Relaxed structures from a DFT study of these cases:
- pseudomorphic V on Mo(110)
- V (Im-3m)

They can include metastable forms and reference structures, such as a clean host or a free molecule. Learned potentials proposed many of the starting structures, and made any amorphous part.

Whole layers (Mo8V, net moment 0.7 μB), relaxed in r2SCAN+rVV10 with the first 2 atoms held:
9
Lattice="2.7222 0 0 1.8148 2.5665 0 0 0 37.6" pbc="T T F"
Mo 0 0 2
Mo 0.907 1.283 4.223
Mo 1.814 2.566 6.449
Mo 0.906 1.282 8.675
Mo 1.813 2.564 10.898
Mo 0.905 1.28 13.123
Mo 1.813 2.563 15.345
Mo 0.905 1.28 17.575
V 1.813 2.565 19.563

Whole layers (Mo8V), relaxed in PBEsol with the first 2 atoms held:
9
Lattice="2.7103 0 0 1.8069 2.5553 0 0 0 37.4361" pbc="T T F"
Mo 0 0 1.991
Mo 0.903 1.278 4.204
Mo 0.001 0 6.419
Mo 0.904 1.278 8.634
Mo 0.001 0 10.847
Mo 0.905 1.278 13.063
Mo 0.002 0 15.277
Mo 0.905 1.278 17.496
V 1.808 2.554 19.463

Whole layers (Mo8V), relaxed in rev-vdW-DF2 with the first 2 atoms held:
9
Lattice="2.7268 0 0 1.8179 2.5708 0 0 0 37.6635" pbc="T T F"
Mo 0 0 2.003
Mo 0.909 1.285 4.23
Mo 0 0 6.458
Mo 3.635 1.286 8.687
Mo 2.727 0.001 10.913
Mo 3.636 1.286 13.142
Mo 2.727 0.002 15.368
Mo 3.637 1.289 17.602
V 2.728 0.004 19.584

Whole layers (Mo8V), relaxed in RPBE with the first 2 atoms held:
9
Lattice="2.7495 0 0 1.833 2.5923 0 0 0 37.9779" pbc="T T F"
Mo 0 0 2.02
Mo 0.917 1.296 4.265
Mo 0 0 6.513
Mo 0.918 1.297 8.761
Mo 0.002 0.002 11.005
Mo 0.92 1.3 13.253
Mo 0.004 0.005 15.497
Mo 0.922 1.303 17.75
V 0.005 0.007 19.756

Whole layers (Mo8V2, net moment 1.5 μB), relaxed in r2SCAN+rVV10 with the first 2 atoms held:
10
Lattice="2.7222 0 0 1.8148 2.5665 0 0 0 37.6" pbc="T T F"
Mo 0 0 2
Mo 0.907 1.283 4.223
Mo 0 0 6.448
Mo 3.629 1.284 8.674
Mo 2.722 0.001 10.899
Mo 3.63 1.285 13.124
Mo 2.722 0.001 15.347
Mo 3.629 1.284 17.555
V 1.815 2.566 19.675
V 0.907 1.283 21.572

Whole layers (Mo8V2), relaxed in PBEsol with the first 2 atoms held:
10
Lattice="2.7103 0 0 1.8069 2.5553 0 0 0 37.4361" pbc="T T F"
Mo 0 0 1.991
Mo 0.903 1.278 4.204
Mo 0.001 0 6.417
Mo 0.905 1.278 8.632
Mo 0.002 0.001 10.849
Mo 0.905 1.278 13.062
Mo 0.003 0.001 15.281
Mo 0.906 1.278 17.474
V 1.81 2.555 19.569
V 0.906 1.277 21.403

Whole layers (Mo8V2), relaxed in rev-vdW-DF2 with the first 2 atoms held:
10
Lattice="2.7268 0 0 1.8179 2.5708 0 0 0 37.6635" pbc="T T F"
Mo 0 0 2.003
Mo 0.909 1.285 4.23
Mo 0.001 0.001 6.456
Mo 0.911 1.287 8.684
Mo 0.003 0.003 10.914
Mo 0.912 1.289 13.14
Mo 0.004 0.004 15.373
Mo 0.913 1.29 17.58
V 0.005 0.005 19.687
V 0.914 1.292 21.531

Whole layers (Mo8V2), relaxed in RPBE with the first 2 atoms held:
10
Lattice="2.7495 0 0 1.833 2.5923 0 0 0 37.9779" pbc="T T F"
Mo 0 0 2.02
Mo 0.917 1.296 4.265
Mo 1.833 2.592 6.511
Mo 0.916 1.296 8.758
Mo 1.833 2.591 11.006
Mo 0.916 1.295 13.251
Mo 1.832 2.591 15.503
Mo 0.915 1.294 17.727
V 1.832 2.59 19.866
V 0.915 1.294 21.751

Whole layers (Mo8V3, net moment 1.7 μB), relaxed in r2SCAN+rVV10 with the first 2 atoms held:
11
Lattice="2.7222 0 0 1.8148 2.5665 0 0 0 37.6" pbc="T T F"
Mo 0 0 2
Mo 0.907 1.283 4.223
Mo 0 0 6.448
Mo 0.908 1.283 8.673
Mo 1.815 2.566 10.897
Mo 0.909 1.283 13.123
Mo 0.002 0 15.344
Mo 0.909 1.284 17.558
V 0.004 0.002 19.632
V 0.91 1.285 21.631
V 0.003 0 23.517

Whole layers (Mo8V3), relaxed in PBEsol with the first 2 atoms held:
11
Lattice="2.7103 0 0 1.8069 2.5553 0 0 0 37.4361" pbc="T T F"
Mo 0 0 1.991
Mo 0.903 1.278 4.204
Mo 0 0 6.417
Mo 0.904 1.277 8.632
Mo 1.807 2.555 10.845
Mo 0.904 1.277 13.063
Mo 1.807 2.555 15.274
Mo 0.904 1.277 17.48
V 1.808 2.554 19.538
V 0.906 1.276 21.522
V 1.809 2.553 23.325

Whole layers (Mo8V3), relaxed in rev-vdW-DF2 with the first 2 atoms held:
11
Lattice="2.7268 0 0 1.8179 2.5708 0 0 0 37.6635" pbc="T T F"
Mo 0 0 2.003
Mo 0.909 1.285 4.23
Mo 2.727 0.001 6.457
Mo 3.636 1.287 8.684
Mo 2.727 0.002 10.911
Mo 3.636 1.288 13.141
Mo 2.727 0.003 15.366
Mo 3.636 1.288 17.586
V 2.728 0.003 19.654
V 3.636 1.288 21.647
V 2.728 0.004 23.461

Whole layers (Mo8V3), relaxed in RPBE with the first 2 atoms held:
11
Lattice="2.7495 0 0 1.833 2.5923 0 0 0 37.9779" pbc="T T F"
Mo 0 0 2.02
Mo 0.917 1.296 4.265
Mo 0 0 6.511
Mo 0.916 1.296 8.758
Mo 1.833 2.592 11.003
Mo 0.916 1.295 13.253
Mo 1.832 2.591 15.496
Mo 0.915 1.295 17.733
V 1.832 2.591 19.834
V 3.663 1.293 21.877
V 4.578 2.587 23.733

Whole layers (Mo8V), relaxed in r2SCAN+rVV10 with the first 2 atoms held:
9
Lattice="2.7222 0 0 1.8148 2.5665 0 0 0 37.6" pbc="T T F"
Mo 0 0 2
Mo 0.907 1.283 4.223
Mo 0.001 0 6.449
Mo 0.909 1.283 8.676
Mo 0.002 0 10.9
Mo 0.909 1.283 13.125
Mo 1.817 2.566 15.336
V 0.909 1.282 17.45
Mo 1.817 2.566 19.438

Whole layers (Mo8V), relaxed in PBEsol with the first 2 atoms held:
9
Lattice="2.7103 0 0 1.8069 2.5553 0 0 0 37.4361" pbc="T T F"
Mo 0 0 1.991
Mo 0.903 1.278 4.204
Mo 1.806 2.554 6.419
Mo 3.611 1.275 8.634
Mo 4.514 2.551 10.848
Mo 3.611 1.274 13.064
Mo 4.514 2.552 15.267
V 3.611 1.275 17.371
Mo 4.514 2.552 19.349

Whole layers (Mo8V), relaxed in rev-vdW-DF2 with the first 2 atoms held:
9
Lattice="2.7268 0 0 1.8179 2.5708 0 0 0 37.6635" pbc="T T F"
Mo 0 0 2.003
Mo 0.909 1.285 4.23
Mo 1.817 2.569 6.458
Mo 0.908 1.282 8.686
Mo 1.816 2.566 10.914
Mo 0.907 1.28 13.144
Mo 1.816 2.564 15.361
V 0.907 1.278 17.477
Mo 1.816 2.564 19.467

Whole layers (Mo8V), relaxed in RPBE with the first 2 atoms held:
9
Lattice="2.7495 0 0 1.833 2.5923 0 0 0 37.9779" pbc="T T F"
Mo 0 0 2.02
Mo 0.917 1.296 4.265
Mo 0 0.001 6.513
Mo 0.917 1.297 8.761
Mo 0.001 0.002 11.007
Mo 0.918 1.298 13.255
Mo 0.002 0.003 15.488
V 3.668 1.3 17.637
Mo 0.002 0.003 19.652
